Relaxed structures: Pnma SrZrO3(001) on P42/mnm SnO2(100)

1 cell of SrZrO3(001) on 3 of SnO2(100), with [100] along [01-1]; the film is strained by +0.1% and −4.5% in the plane and +1.7% along its normal. The learned potential PET-MAD placed the film on the substrate, for up to three pairs of terminations. DFT then relaxed up to 6 Å on each side of the interface, with the rest of the substrate held and the rest of the film rigid, and the same atoms of each slab alone.

The interface (90 O, 24 Sn, 14 Sr and 14 Zr atoms), relaxed in r2SCAN+rVV10:
142
Lattice="3.2048 4.7519 0 -6.4097 4.7519 0 0 0 53.76" pbc="T T F"
O -0.001 1.725 7.221
O -3.206 6.477 7.221
O -0.001 6.477 7.221
Sn -1.603 2.321 8.256
Sn -4.808 7.073 8.256
Sn -1.603 7.073 8.256
O -3.205 3.425 9.115
O 0 3.425 9.115
O -3.205 8.177 9.115
O -4.809 5.725 9.773
O -1.604 5.725 9.773
O 1.601 5.725 9.773
Sn -0.001 0.005 10.657
Sn -3.206 4.757 10.657
Sn -0.001 4.757 10.657
O -4.809 3.822 11.565
O -1.604 3.822 11.565
O 1.601 3.822 11.565
O 0 1.451 12.116
O -3.205 6.203 12.116
O 0 6.203 12.116
Sn -1.602 2.376 13.029
Sn 1.602 2.376 13.029
Sn -1.602 7.128 13.029
O -3.205 3.299 13.953
O 0 3.3 13.953
O -3.205 8.052 13.953
O -4.807 5.676 14.482
O -1.602 5.676 14.482
O 1.602 5.676 14.482
Sn 0 0 15.405
Sn -3.205 4.752 15.405
Sn 0 4.752 15.405
O -4.807 3.828 16.329
O -1.602 3.828 16.329
O 1.602 3.828 16.329
O 0 1.452 16.858
O -3.205 6.204 16.858
O 0 6.204 16.858
Sn -1.602 2.376 17.781
Sn 1.602 2.376 17.781
Sn -1.602 7.128 17.781
O -3.205 3.299 18.705
O 0 3.3 18.705
O -3.205 8.052 18.705
O -4.807 5.676 19.234
O -1.602 5.676 19.234
O 1.602 5.676 19.234
Sn 0 0 20.157
Sn -3.205 4.752 20.157
Sn 0 4.752 20.157
O -4.808 3.849 21.081
O -1.607 3.813 21.054
O 1.608 3.814 21.071
O -0.001 1.415 21.617
O -3.175 6.211 21.63
O -0.029 6.204 21.613
Sn -1.629 2.361 22.506
Sn -4.788 7.09 22.517
Sn -1.598 7.2 22.561
O 0.008 3.274 23.325
O -3.195 3.389 23.418
O -3.229 8.082 23.512
O 1.562 5.686 23.974
O -1.566 5.802 24.03
O -4.797 5.729 24.075
Sn -0.035 4.651 24.742
Sn -0.023 0.037 24.977
Sn -3.164 4.798 24.973
O -1.554 3.763 25.657
O 1.411 3.938 25.936
O -4.769 3.889 25.974
O -0.251 1.243 26.55
O -2.84 5.924 26.648
O 0.055 6.322 27.637
Zr -1.75 7.336 27.671
Zr 1.642 5.018 27.823
Sr -1.729 3.847 28.031
Sr -4.839 6.232 28.007
O -3.471 8.236 28.197
O -4.143 4.034 29.056
O -0.685 1.245 29.346
O 0.521 3.905 29.258
O -2.182 6.164 29.453
O -1.869 3.499 30.509
Sr -0.032 6.155 30.721
Sr -3.166 8.523 30.677
Zr -0.087 2.626 30.806
Zr -3.23 4.952 30.773
O -4.73 6.349 30.967
O -4.069 3.51 32.048
O -1.088 1.427 32.178
O 0.35 3.844 32.395
O -2.329 5.791 32.448
O -3.35 8.44 33.231
Sr -1.769 3.656 33.691
Zr 1.516 4.962 33.717
Sr -4.814 6.271 33.743
Zr -1.689 7.34 33.718
O -0.029 6.233 34.203
O -0.523 1.328 35.039
O -4.254 4.136 34.987
O 1.079 3.706 35.338
O -2.649 6.511 35.391
O -1.633 3.856 36.172
Sr -3.212 8.646 36.633
Zr -0.087 2.587 36.658
Zr -3.291 4.964 36.659
Sr -0.166 6.031 36.685
O -4.951 6.067 37.145
O -3.931 3.415 37.929
O -1.252 1.468 37.981
O 0.35 3.844 38.278
O -2.329 5.791 38.33
O -3.35 8.44 39.113
Sr -1.769 3.656 39.574
Zr 1.516 4.962 39.599
Sr -4.814 6.271 39.626
Zr -1.689 7.34 39.6
O -0.029 6.233 40.086
O -0.523 1.328 40.921
O -4.254 4.136 40.869
O 1.079 3.706 41.22
O -2.649 6.511 41.273
O -1.683 3.784 42.047
Zr -0.099 2.574 42.545
Zr -3.256 4.998 42.549
Sr -0.092 6.078 42.531
Sr -3.23 8.628 42.556
O -4.934 6.087 43.007
O -4.036 3.382 43.696
O 0.436 4.075 43.894
O -1.083 1.572 44.092
O -2.365 5.789 44.262
O -3.344 8.446 45.259
Zr -1.525 7.477 45.433
Zr 1.305 4.756 45.511
Sr -4.872 6.154 45.469
Sr -1.712 3.68 45.59
O -0.021 6.213 46.014
O -3.941 4.194 46.429
O 0.493 3.312 46.528

The strained slab of Pnma SrZrO3(001) alone (42 O, 14 Sr and 14 Zr atoms), relaxed in r2SCAN+rVV10:
70
Lattice="3.2048 4.7519 0 -6.4097 4.7519 0 0 0 33.6" pbc="T T F"
O -0.674 1.88 6.952
O -2.666 5.748 7.008
O -3.349 8.495 7.433
Zr 1.718 5.18 7.942
Sr -4.879 6.247 7.884
Sr -1.713 3.803 7.984
Zr -1.863 7.206 7.997
O -0.069 6.193 8.176
O -4.213 4.131 9.192
O 0.915 3.593 9.358
O -0.666 1.109 9.596
O -2.57 6.553 9.732
O -1.64 3.87 10.439
Zr -0.077 2.616 10.913
Zr -3.322 4.944 10.904
Sr -0.138 6.069 10.886
Sr -3.272 8.598 10.911
O -4.906 6.149 11.393
O -3.946 3.428 12.158
O -1.257 1.54 12.289
O 0.354 3.865 12.523
O -2.326 5.812 12.575
O -3.347 8.461 13.359
Sr -1.765 3.677 13.819
Zr 1.52 4.984 13.845
Zr -1.685 7.361 13.845
Sr -4.811 6.293 13.871
O -0.026 6.255 14.331
O -4.25 4.157 15.114
O -0.519 1.35 15.167
O 1.083 3.728 15.465
O -2.645 6.533 15.518
O -1.629 3.878 16.3
Zr -0.084 2.608 16.786
Zr -3.287 4.985 16.786
Sr -0.162 6.053 16.812
Sr -3.208 8.668 16.761
O -4.948 6.089 17.272
O -1.248 1.49 18.108
O -3.927 3.437 18.057
O 0.354 3.865 18.405
O -2.326 5.812 18.458
O -3.347 8.461 19.241
Sr -1.765 3.677 19.701
Zr 1.52 4.984 19.727
Zr -1.685 7.361 19.727
Sr -4.811 6.293 19.753
O -0.026 6.255 20.213
O -0.519 1.35 21.049
O -4.25 4.157 20.996
O 1.083 3.728 21.348
O -2.645 6.533 21.4
O -1.68 3.805 22.175
Zr -0.095 2.595 22.672
Zr -3.252 5.02 22.677
Sr -0.089 6.099 22.659
Sr -3.226 8.649 22.684
O -4.93 6.108 23.135
O -4.032 3.404 23.823
O 0.44 4.097 24.021
O -1.079 1.593 24.219
O -2.361 5.811 24.389
O -3.34 8.467 25.387
Zr 1.309 4.778 25.639
Sr -4.869 6.176 25.597
Zr -1.522 7.499 25.56
Sr -1.709 3.702 25.718
O -0.017 6.234 26.142
O -3.938 4.216 26.557
O 0.497 3.334 26.656

The interface (90 O, 24 Sn, 14 Sr and 14 Zr atoms), relaxed in r2SCAN+rVV10:
142
Lattice="3.2048 4.7519 0 -6.4097 4.7519 0 0 0 53.76" pbc="T T F"
O -0.001 1.725 7.295
O -3.206 6.477 7.295
O -0.001 6.477 7.295
Sn -1.603 2.321 8.33
Sn -4.808 7.073 8.33
Sn -1.603 7.073 8.33
O -3.205 3.425 9.189
O 0 3.425 9.189
O -3.205 8.177 9.189
O -4.809 5.725 9.847
O -1.604 5.725 9.847
O 1.601 5.725 9.847
Sn -0.001 0.005 10.732
Sn -3.206 4.757 10.732
Sn -0.001 4.757 10.732
O -4.809 3.822 11.639
O -1.604 3.822 11.639
O 1.601 3.822 11.639
O 0 1.451 12.191
O -3.205 6.203 12.191
O 0 6.203 12.191
Sn -1.602 2.376 13.103
Sn 1.602 2.376 13.103
Sn -1.602 7.128 13.103
O -3.205 3.299 14.027
O 0 3.3 14.027
O -3.205 8.052 14.027
O -4.807 5.676 14.556
O -1.602 5.676 14.556
O 1.602 5.676 14.556
Sn 0 0 15.479
Sn -3.205 4.752 15.479
Sn 0 4.752 15.479
O -4.807 3.828 16.403
O -1.602 3.828 16.403
O 1.602 3.828 16.403
O 0 1.452 16.932
O -3.205 6.204 16.932
O 0 6.204 16.932
Sn -1.602 2.376 17.855
Sn 1.602 2.376 17.855
Sn -1.602 7.128 17.855
O -3.205 3.299 18.779
O 0 3.3 18.779
O -3.205 8.052 18.779
O -4.807 5.676 19.308
O -1.602 5.676 19.308
O 1.602 5.676 19.308
Sn 0 0 20.231
Sn -3.205 4.752 20.231
Sn 0 4.752 20.231
O -4.809 3.818 21.136
O -1.606 3.821 21.137
O 1.607 3.847 21.167
O 0.029 1.464 21.681
O -3.241 6.2 21.695
O 0.01 6.185 21.683
Sn -1.574 2.35 22.586
Sn -1.615 7.111 22.558
Sn 1.583 2.43 22.657
O -3.187 3.255 23.466
O -0.056 3.385 23.516
O -3.177 8.067 23.521
O -1.633 5.687 24.017
O 1.685 5.702 24.105
O -4.83 5.768 24.126
Sn -3.217 4.703 24.839
Sn 0.014 4.863 25.009
Sn -3.198 9.41 25.063
O 1.418 3.61 25.808
O -4.681 3.878 25.862
O -1.733 4.283 26.183
O 0.04 6.322 26.397
O -0.225 0.511 26.982
O -3.146 6.693 27.369
Sr -1.362 2.413 27.834
Zr -1.328 5.868 27.798
Zr 1.949 3.524 27.863
Sr -4.535 4.707 28.13
O 0.196 4.416 28.321
O 1.273 2.059 29.297
O -2.299 4.721 29.306
O -0.815 7.187 29.269
O -3.494 9.025 29.526
O -1.445 2.062 30.321
Zr 0.273 1.082 30.83
Zr -2.885 3.427 30.827
Sr 0.358 4.659 30.775
Sr -2.954 6.909 30.765
O -4.475 4.662 31.255
O 0.869 2.588 32.129
O -1.748 4.498 32.157
O -0.163 6.909 32.429
O 2.516 4.962 32.481
O -2.873 7.065 33.264
Sr -1.25 2.345 33.724
Zr 1.875 3.413 33.751
Sr -4.614 4.481 33.777
Zr -1.329 5.79 33.75
O 0.216 4.52 34.236
O 1.236 1.865 35.02
O -2.495 4.672 35.072
O 2.836 4.241 35.424
O -0.892 7.046 35.371
O -1.385 2.144 36.206
Zr 0.273 1.037 36.692
Zr -2.931 3.414 36.692
Sr 0.353 4.721 36.718
Sr -3.011 6.858 36.666
O -4.477 4.686 37.178
O 0.912 2.586 37.963
O -1.766 4.532 38.014
O -0.163 6.909 38.311
O 2.516 4.962 38.363
O -2.873 7.065 39.147
Sr -1.25 2.345 39.607
Zr 1.875 3.413 39.633
Zr -1.329 5.79 39.633
Sr -4.614 4.481 39.659
O 0.216 4.52 40.119
O 1.236 1.865 40.902
O -2.495 4.672 40.955
O 2.836 4.241 41.306
O -0.892 7.046 41.253
O -1.395 2.142 42.12
Zr 0.26 1.011 42.584
Zr -2.962 3.395 42.595
Sr 0.363 4.733 42.551
Sr -2.993 6.865 42.591
O -4.413 4.785 43.085
O 0.988 2.639 43.75
O -1.712 4.577 43.817
O 2.575 4.891 44.233
O -0.346 6.976 44.183
Zr 1.67 3.268 45.5
Sr -4.698 4.511 45.543
Zr -1.44 5.548 45.524
O -2.846 7.145 45.533
Sr -1.458 2.144 45.62
O 0.413 4.848 46.063
O 0.792 1.834 46.441
O -2.504 4.235 46.453

The strained slab of Pnma SrZrO3(001) alone (42 O, 14 Sr and 14 Zr atoms), relaxed in r2SCAN+rVV10:
70
Lattice="3.2048 4.7519 0 -6.4097 4.7519 0 0 0 33.6" pbc="T T F"
O -3.354 2.605 7.042
O -0.228 0.242 7.058
O -3.075 6.729 7.426
Sr -1.152 2.326 7.939
O 0.195 4.453 7.943
Sr -4.393 4.689 7.885
Zr 2.085 3.566 7.987
Zr -1.215 6.045 7.964
O 1.171 1.961 9.272
O -2.284 4.626 9.337
O 2.767 4.192 9.739
O -0.967 7.046 9.662
O -1.469 2.029 10.387
Zr 0.273 1.065 10.911
Zr -2.905 3.429 10.902
Sr 0.323 4.702 10.894
Sr -3.03 6.847 10.932
O -4.466 4.7 11.369
O 0.869 2.595 12.194
O -1.76 4.499 12.26
O -0.167 6.908 12.535
O 2.512 4.961 12.588
O -2.877 7.064 13.371
Sr -1.254 2.344 13.831
Zr 1.871 3.412 13.858
Sr -4.618 4.481 13.883
Zr -1.333 5.79 13.857
O 0.212 4.519 14.343
O 1.232 1.864 15.127
O -2.499 4.672 15.179
O 2.832 4.241 15.531
O -0.896 7.046 15.478
O -1.389 2.144 16.312
Zr 0.269 1.036 16.799
Zr -2.935 3.413 16.798
Sr 0.348 4.721 16.825
Sr -3.015 6.858 16.773
O -4.481 4.685 17.285
O 0.908 2.585 18.07
O -1.77 4.532 18.121
O -0.167 6.908 18.418
O 2.512 4.961 18.47
O -2.877 7.064 19.253
Sr -1.254 2.344 19.714
Zr 1.871 3.412 19.74
Zr -1.333 5.79 19.739
Sr -4.618 4.481 19.766
O 0.212 4.519 20.226
O 1.232 1.864 21.009
O -2.499 4.672 21.061
O 2.832 4.241 21.413
O -0.896 7.046 21.36
O -1.399 2.141 22.227
Zr 0.256 1.01 22.691
Zr -2.966 3.394 22.702
Sr 0.359 4.732 22.657
Sr -2.997 6.865 22.698
O -4.417 4.785 23.192
O 0.984 2.638 23.857
O -1.716 4.576 23.924
O 2.571 4.891 24.34
O -0.349 6.975 24.29
Zr 1.666 3.267 25.607
Sr -4.702 4.51 25.65
Zr -1.445 5.547 25.631
O -2.85 7.144 25.639
Sr -1.462 2.143 25.727
O 0.409 4.847 26.17
O 0.788 1.833 26.547
O -2.508 4.235 26.56
